Computed properties of BaCaNI (Pmm2)

BaCaNI was derived from BaCaPI (Pmm2; itself a randomly generated crystal) by replacing P by N.

We optimised the atoms and lattice with plane-wave PBEsol in VASP, keeping the symmetry. For comparison we relaxed it with the machine-learned potential PET-OMAD-S.

Computing times, on virtual CPUs of a shared server
Method | k-points | One run
PBEsol (VASP) | 8×8×5 | 97 s on 1 CPU
PET-OMAD-S | n/a | under 1 s on 1 CPU
One run is the wall time to compute the 4-atom cell from scratch, at fixed geometry with those k-points, plus any analysis of its bands, orbitals and charges, which differs between methods.

A machine-learned potential finds that this structure, once disturbed, distorts and gains at least 124 meV per atom. The density of states is a broadened average over interpolated bands, and can be 20% or more from the value at the Fermi level itself. The formation energy's elemental references include the I2 molecule.

Formation energy (eV/atom): PBEsol gives −1.061, PET-OMAD-S gives −1.045
Volume per atom (Å³): PBEsol gives 32.46, PET-OMAD-S gives 32.72
Density of states at E_F (states/eV per atom): PBEsol gives 0.12

It has no band gap in PBEsol, and the states at the Fermi level are mainly N p.

At 0 K, PET-OMAD-S finds almost no stiffness against one strain.

The crystal is orthorhombic, Pmm2 (No. 25), with a = 3.958 Å, b = 4.203 Å, c = 7.805 Å. Its sites are N 1c (1/2, 0, 0.335); Ca 1a (0, 0, 0.488); I 1b (0, 1/2, 0.788); Ba 1d (1/2, 1/2, 0.153).